Relaxed structures: Fd-3m YNi2(111) on Im-3m W(111)

3 cells of YNi2(111) on 4 of W(111), with [11-2] along [10-1]; the film is strained by +2.7% and +2.7% in the plane and −1.9% along its normal. The learned potential PET-MAD placed the film on the substrate, for up to three pairs of terminations. DFT then relaxed up to 6 Å on each side of the interface, with the rest of the substrate held and the rest of the film rigid, and the same atoms of each slab alone.

The interface (36 Ni, 52 W and 18 Y atoms), relaxed in r2SCAN+rVV10:
106
Lattice="8.9346 0 0 -4.4673 7.7376 0 0 0 38.4" pbc="T T F"
W -2.229 3.865 7.535
W 2.238 3.865 7.535
W -4.463 7.734 7.535
W 0.005 7.734 7.535
W 2.24 1.286 8.265
W 6.708 1.286 8.265
W 0.007 5.154 8.265
W 4.474 5.154 8.265
W 0.004 2.573 9.052
W 4.471 2.573 9.052
W -2.229 6.442 9.052
W 2.238 6.442 9.052
W -2.23 3.867 10.022
W 2.238 3.867 10.022
W -4.463 7.735 10.022
W 0.004 7.735 10.022
W 2.237 1.288 10.938
W 6.704 1.288 10.938
W 0.003 5.157 10.938
W 4.47 5.157 10.938
W 0.002 2.579 11.848
W 4.469 2.579 11.848
W -2.232 6.447 11.848
W 2.235 6.447 11.848
W 0 0 12.771
W 4.467 0 12.771
W -2.234 3.869 12.771
W 2.234 3.869 12.771
W 2.235 1.293 13.696
W 6.712 1.292 13.705
W 0.007 5.155 13.705
W 4.474 5.157 13.67
W 0.008 2.582 14.597
W 4.477 2.576 14.578
W -2.217 6.455 14.586
W 2.244 6.452 14.59
W 4.469 0.012 15.504
W -2.221 3.878 15.533
W 2.24 3.865 15.512
W -4.449 7.734 15.499
W 4.5 5.149 16.336
W 2.214 1.302 16.424
W 6.744 1.3 16.435
W 0.027 5.164 16.43
W 4.49 2.608 17.305
W 2.247 6.454 17.3
W 0.003 2.57 17.358
W -2.202 6.437 17.351
W 4.417 0.148 18.124
W -2.214 3.904 18.225
W 2.357 3.921 18.192
W 4.511 7.524 18.153
Ni 4.529 5.051 18.886
Y 0.351 5.565 19.563
Y 6.877 1.029 19.678
Y 1.909 1.369 19.681
Ni 4.416 2.492 19.716
Ni -0.355 3.156 19.782
Ni -2.447 6.375 19.866
Ni 2.928 4.633 20.686
Ni 4.161 6.716 20.662
Ni -0.826 7.646 21.363
Y 5.569 4.196 21.456
Ni -0.934 5.109 21.643
Ni 3.215 2.451 21.73
Ni 1.049 3.595 21.675
Ni 5.492 1.439 21.788
Ni -1.207 2.523 21.824
Y 1.308 6.444 22.773
Y 1.014 1.056 22.877
Ni -1.726 6.51 23.433
Ni 2.549 3.851 23.513
Ni 7.124 1.107 23.553
Y 4.269 6.056 23.908
Y 4.184 1.44 23.971
Y -0.569 3.849 23.974
Ni -0.348 1.236 25.47
Ni 1.884 2.523 25.477
Ni 6.355 2.522 25.474
Ni 4.119 3.815 25.47
Ni -2.583 5.103 25.477
Ni 1.888 5.101 25.474
Ni -0.348 6.394 25.47
Ni -2.579 7.68 25.474
Ni 1.884 7.682 25.477
Y 4.12 1.235 27.004
Y -0.348 3.814 27.004
Y 4.12 6.393 27.004
Ni 1.142 1.235 27.476
Ni 5.609 3.814 27.476
Ni 1.142 6.393 27.476
Y 7.1 1.234 27.908
Y 2.633 3.814 27.908
Y -1.835 6.393 27.908
Ni 2.628 1.229 29.45
Ni 0.405 2.522 29.451
Ni 4.87 2.522 29.451
Ni -1.839 3.808 29.45
Ni 0.402 5.101 29.451
Ni 4.872 5.101 29.451
Ni 2.628 6.387 29.45
Ni -4.065 7.68 29.451
Ni 0.405 7.68 29.451
Y 7.12 1.226 30.927
Y 2.653 3.805 30.927
Y -1.814 6.384 30.927

The strained slab of Fd-3m YNi2(111) alone (36 Ni and 18 Y atoms), relaxed in r2SCAN+rVV10:
54
Lattice="8.9346 0 0 -4.4673 7.7376 0 0 0 25.6" pbc="T T F"
Y 6.421 2.064 6.885
Ni 4.072 3.83 7.397
Y 1.515 6.024 7.505
Y 1.343 1.59 7.576
Ni -0.565 3.832 7.649
Ni 4.371 6.133 7.572
Ni 5.771 1.178 9.194
Ni -0.909 2.24 9.201
Ni 3.339 2.614 9.216
Ni -0.793 5.593 9.156
Ni -3.035 6.89 9.163
Ni 3.453 7.637 9.15
Ni 3.578 0.209 9.289
Ni 1.131 3.818 9.296
Y 5.832 4.112 9.329
Ni 3.195 5.089 9.289
Y 1.271 1.333 10.824
Y 1.251 6.517 10.784
Ni 7.248 1.232 11.219
Ni -1.678 6.598 11.195
Ni 2.619 3.897 11.264
Y 4.424 1.682 11.592
Y -0.57 3.925 11.563
Y 4.379 6.242 11.573
Ni 1.99 0.053 13.205
Ni 6.454 0.055 13.208
Ni -0.246 1.346 13.202
Ni 1.986 2.634 13.208
Ni 6.457 2.632 13.205
Ni 4.221 3.925 13.202
Ni -2.481 5.213 13.208
Ni 1.99 5.211 13.205
Ni -0.246 6.505 13.202
Y 4.222 1.345 14.735
Y -0.245 3.924 14.735
Y 4.222 6.504 14.735
Ni 1.244 1.345 15.208
Ni 5.711 3.925 15.208
Ni 1.244 6.504 15.208
Y 7.202 1.345 15.64
Y 2.735 3.924 15.64
Y -1.732 6.503 15.64
Ni 0.505 0.053 17.182
Ni 4.974 0.053 17.183
Ni 2.73 1.339 17.182
Ni 0.507 2.632 17.183
Ni 4.972 2.632 17.182
Ni -1.737 3.918 17.182
Ni 0.505 5.212 17.182
Ni 4.974 5.212 17.183
Ni 2.73 6.497 17.182
Y 7.223 1.337 18.659
Y 2.755 3.916 18.659
Y -1.712 6.495 18.659

The interface (36 Ni, 52 W and 18 Y atoms), relaxed in r2SCAN+rVV10:
106
Lattice="8.9346 0 0 -4.4673 7.7376 0 0 0 35.84" pbc="T T F"
W -2.229 3.865 6.653
W 2.238 3.865 6.653
W -4.463 7.734 6.653
W 0.005 7.734 6.653
W 2.24 1.286 7.383
W 6.708 1.286 7.383
W 0.007 5.154 7.383
W 4.474 5.154 7.383
W 0.004 2.573 8.171
W 4.471 2.573 8.171
W -2.229 6.442 8.171
W 2.238 6.442 8.171
W -2.23 3.867 9.14
W 2.238 3.867 9.14
W -4.463 7.735 9.14
W 0.004 7.735 9.14
W 2.237 1.288 10.056
W 6.704 1.288 10.056
W 0.003 5.157 10.056
W 4.47 5.157 10.056
W 0.002 2.579 10.966
W 4.469 2.579 10.966
W -2.232 6.447 10.966
W 2.235 6.447 10.966
W 0 0 11.889
W 4.467 0 11.889
W -2.234 3.869 11.889
W 2.234 3.869 11.889
W 2.235 1.288 12.816
W 6.704 1.292 12.805
W 0.003 5.154 12.817
W 4.466 5.153 12.814
W 0.009 2.576 13.719
W 4.461 2.576 13.702
W -2.24 6.45 13.694
W 2.234 6.447 13.703
W 4.464 0.008 14.607
W 8.923 0.005 14.609
W 2.227 3.857 14.646
W 6.696 3.862 14.58
W 2.235 1.265 15.548
W 6.708 1.293 15.537
W 0.01 5.154 15.529
W 4.44 5.145 15.554
W 2.206 6.432 16.419
W -2.247 6.451 16.404
W 0.011 2.589 16.512
W 4.452 2.572 16.476
W 6.644 3.915 17.079
W 4.365 7.688 17.24
W 4.605 0.052 17.27
W 2.286 3.82 17.302
Y 2.284 0.703 18.728
Y -0.457 5.332 18.77
Y 6.696 1.795 19.01
Ni 3.865 2.827 19.253
Y 2.28 6.202 19.445
Y 5.268 5.144 19.483
Ni 8.742 0.112 19.685
Ni 4.625 0.284 19.797
Y 0.911 2.89 20.031
Ni -1.239 6.653 21.341
Ni 3.229 1.518 21.385
Ni 5.47 2.763 21.351
Ni -1.288 4.016 21.353
Ni 3.255 4.054 21.389
Ni 1.143 0.241 21.539
Ni 7.832 1.465 21.529
Ni 0.954 5.227 21.548
Ni 3.478 6.615 21.638
Y 5.552 0.179 22.534
Y 5.561 5.326 22.797
Y 1.051 2.76 23.05
Ni 2.607 0.209 23.432
Ni 6.985 2.761 23.417
Ni 2.54 5.301 23.451
Y 4.095 2.718 23.838
Y 8.47 0.147 23.946
Y -0.449 5.413 23.869
Ni 4.028 0.18 25.407
Ni 1.828 1.451 25.409
Ni 6.293 1.484 25.41
Ni -0.439 2.759 25.407
Ni 6.295 4.03 25.409
Ni 1.826 4.064 25.41
Ni 4.028 5.338 25.407
Ni -2.642 6.643 25.41
Ni 1.828 6.61 25.409
Y 8.519 0.178 26.922
Y 4.052 2.757 26.922
Y -0.415 5.337 26.922
Ni 5.539 0.179 27.344
Ni 1.072 2.758 27.344
Ni 5.539 5.337 27.344
Y 2.562 0.178 28.25
Y 7.029 2.757 28.25
Y 2.562 5.336 28.25
Ni 7.041 0.175 29.229
Ni 0.319 1.455 29.229
Ni 4.788 1.476 29.231
Ni 2.574 2.755 29.229
Ni 4.787 4.034 29.229
Ni 0.321 4.056 29.231
Ni -1.894 5.334 29.229
Ni 0.319 6.613 29.229
Ni 4.788 6.635 29.231

The strained slab of Fd-3m YNi2(111) alone (36 Ni and 18 Y atoms), relaxed in r2SCAN+rVV10:
54
Lattice="8.9346 0 0 -4.4673 7.7376 0 0 0 24" pbc="T T F"
Y 2.499 0.138 6.731
Y 6.966 2.717 6.731
Y 2.499 5.296 6.731
Ni 8.462 0.15 7.442
Ni 3.995 2.729 7.442
Ni -0.473 5.309 7.442
Y 5.48 0.144 7.957
Y 1.013 2.723 7.957
Y 5.48 5.303 7.957
Ni 1.07 0.166 9.341
Ni 3.242 1.425 9.348
Ni 7.703 1.494 9.34
Ni 5.538 2.745 9.341
Ni -1.226 4.005 9.348
Ni 3.236 4.074 9.34
Ni 1.071 5.324 9.341
Ni 3.242 6.584 9.348
Ni -1.231 6.653 9.34
Y 5.495 0.171 10.98
Y 1.028 2.75 10.98
Y 5.495 5.329 10.98
Ni 2.517 0.171 11.386
Ni 6.984 2.75 11.386
Ni 2.517 5.329 11.386
Y 8.472 0.168 11.813
Y 4.005 2.747 11.813
Y -0.463 5.326 11.813
Ni 3.99 0.178 13.379
Ni 1.789 1.45 13.38
Ni 6.255 1.483 13.381
Ni -0.478 2.758 13.379
Ni 6.256 4.029 13.38
Ni 1.787 4.062 13.381
Ni 3.99 5.337 13.379
Ni -2.68 6.641 13.381
Ni 1.789 6.608 13.38
Y 8.481 0.177 14.893
Y 4.014 2.756 14.893
Y -0.454 5.335 14.893
Ni 5.501 0.177 15.315
Ni 1.034 2.757 15.315
Ni 5.501 5.336 15.315
Y 2.523 0.176 16.221
Y 6.991 2.755 16.221
Y 2.523 5.335 16.221
Ni 7.003 0.174 17.2
Ni 0.281 1.453 17.201
Ni 4.75 1.475 17.202
Ni 2.535 2.753 17.2
Ni 4.748 4.032 17.201
Ni 0.283 4.054 17.202
Ni -1.932 5.332 17.2
Ni 0.281 6.612 17.201
Ni 4.75 6.633 17.202

The interface (36 Ni, 52 W and 18 Y atoms), relaxed in r2SCAN+rVV10:
106
Lattice="8.9346 0 0 -4.4673 7.7376 0 0 0 35.84" pbc="T T F"
W -2.229 3.865 6.531
W 2.238 3.865 6.531
W -4.463 7.734 6.531
W 0.005 7.734 6.531
W 2.24 1.286 7.262
W 6.708 1.286 7.262
W 0.007 5.154 7.262
W 4.474 5.154 7.262
W 0.004 2.573 8.049
W 4.471 2.573 8.049
W -2.229 6.442 8.049
W 2.238 6.442 8.049
W -2.23 3.867 9.019
W 2.238 3.867 9.019
W -4.463 7.735 9.019
W 0.004 7.735 9.019
W 2.237 1.288 9.935
W 6.704 1.288 9.935
W 0.003 5.157 9.935
W 4.47 5.157 9.935
W 0.002 2.579 10.845
W 4.469 2.579 10.845
W -2.232 6.447 10.845
W 2.235 6.447 10.845
W 0 0 11.768
W 4.467 0 11.768
W -2.234 3.869 11.768
W 2.234 3.869 11.768
W 2.236 1.288 12.681
W 6.705 1.283 12.698
W 0.008 5.157 12.697
W 4.466 5.158 12.697
W 0.008 2.573 13.578
W 4.476 2.573 13.579
W -2.225 6.444 13.578
W 2.24 6.443 13.595
W 0.012 0.001 14.507
W 4.463 0.001 14.509
W -2.226 3.86 14.5
W 2.241 3.856 14.509
W 2.246 1.282 15.375
W 6.709 1.254 15.391
W 0.039 5.152 15.39
W 4.47 5.164 15.386
W 0.006 2.571 16.329
W 4.473 2.581 16.332
W -2.215 6.435 16.319
W 2.242 6.437 16.351
W 0.178 0.14 17.207
W 4.261 0.062 17.204
W 2.302 3.656 17.219
W -2.209 3.844 17.158
Y 6.582 1.143 18.361
Y 0.163 5.115 18.355
Y 4.497 5.296 18.354
Ni 3.145 2.437 19.213
Ni 0.807 1.227 19.32
Ni -1.467 7.61 19.337
Ni -1.053 2.945 19.479
Ni 5.471 3.292 19.533
Ni -2 5.168 19.567
Ni 2.498 4.962 19.74
Ni 1.006 6.912 19.804
Ni 3.401 7.28 19.763
Y 0.982 3.442 21.082
Y 4.92 1.241 21.155
Y -3.486 6.651 21.169
Ni 2.306 1.194 21.595
Ni -2.161 3.77 21.564
Ni 2.318 6.352 21.717
Y 8.028 1.195 22.04
Y 3.873 3.987 22.044
Y -0.546 6.156 22.034
Ni 3.8 1.205 23.614
Ni 1.569 2.491 23.617
Ni 6.032 2.493 23.62
Ni -0.667 3.784 23.614
Ni -2.898 5.071 23.617
Ni 1.565 5.072 23.62
Ni 3.8 6.364 23.614
Ni 1.569 7.65 23.617
Ni -2.902 7.651 23.62
Y -0.665 1.202 25.167
Y 3.803 3.781 25.167
Y -0.665 6.36 25.167
Ni 5.29 1.202 25.596
Ni 0.823 3.782 25.596
Ni -3.645 6.361 25.596
Y 2.313 1.201 26.113
Y -2.155 3.78 26.113
Y 2.313 6.359 26.113
Ni 6.747 1.202 27.591
Ni 0.094 2.521 27.591
Ni 4.564 2.465 27.591
Ni 2.279 3.782 27.591
Ni 0.096 5.044 27.591
Ni 4.562 5.1 27.591
Ni -2.188 6.361 27.591
Ni -4.371 7.623 27.591
Ni 0.094 7.679 27.591
Y 2.321 1.202 29.26
Y -2.147 3.781 29.26
Y 2.321 6.36 29.26
Ni -0.66 1.207 29.378
Ni 3.807 3.786 29.378
Ni -0.66 6.366 29.378

The strained slab of Fd-3m YNi2(111) alone (36 Ni and 18 Y atoms), relaxed in r2SCAN+rVV10:
54
Lattice="8.9346 0 0 -4.4673 7.7376 0 0 0 25.6" pbc="T T F"
Y 5.235 1.131 7.252
Y 0.859 3.717 7.253
Y -3.656 6.368 7.253
Ni 0.818 1.175 8.728
Ni -1.4 2.455 8.734
Ni 3.059 2.468 8.723
Ni 5.282 3.752 8.734
Ni 3.062 5.035 8.725
Ni -1.405 5.054 8.727
Ni 0.816 6.329 8.729
Ni -1.412 7.619 8.729
Ni 3.06 7.628 8.724
Y 5.316 1.185 10.259
Y 0.821 3.78 10.261
Y -3.648 6.324 10.258
Ni 2.316 1.18 10.686
Ni -2.15 3.759 10.689
Ni 2.316 6.338 10.692
Y -0.644 1.183 11.174
Y 3.799 3.744 11.176
Y -0.672 6.354 11.175
Ni 3.808 1.186 12.696
Ni 1.577 2.472 12.699
Ni 6.04 2.474 12.703
Ni -0.659 3.765 12.696
Ni -2.89 5.051 12.699
Ni 1.573 5.053 12.703
Ni 3.808 6.344 12.696
Ni -2.894 7.632 12.703
Ni 1.577 7.63 12.699
Y -0.657 1.182 14.249
Y 3.811 3.762 14.249
Y -0.657 6.341 14.249
Ni 5.298 1.183 14.678
Ni 0.831 3.762 14.678
Ni -3.637 6.341 14.678
Y 2.321 1.182 15.195
Y -2.147 3.761 15.195
Y 2.321 6.34 15.195
Ni 6.755 1.183 16.673
Ni 4.572 2.445 16.673
Ni 0.102 2.501 16.673
Ni 2.288 3.762 16.673
Ni 0.104 5.024 16.673
Ni 4.57 5.08 16.673
Ni -2.18 6.341 16.673
Ni -4.363 7.604 16.673
Ni 0.102 7.66 16.673
Y 2.329 1.183 18.342
Y -2.139 3.762 18.342
Y 2.329 6.341 18.342
Ni -0.652 1.188 18.46
Ni 3.815 3.767 18.46
Ni -0.652 6.346 18.46
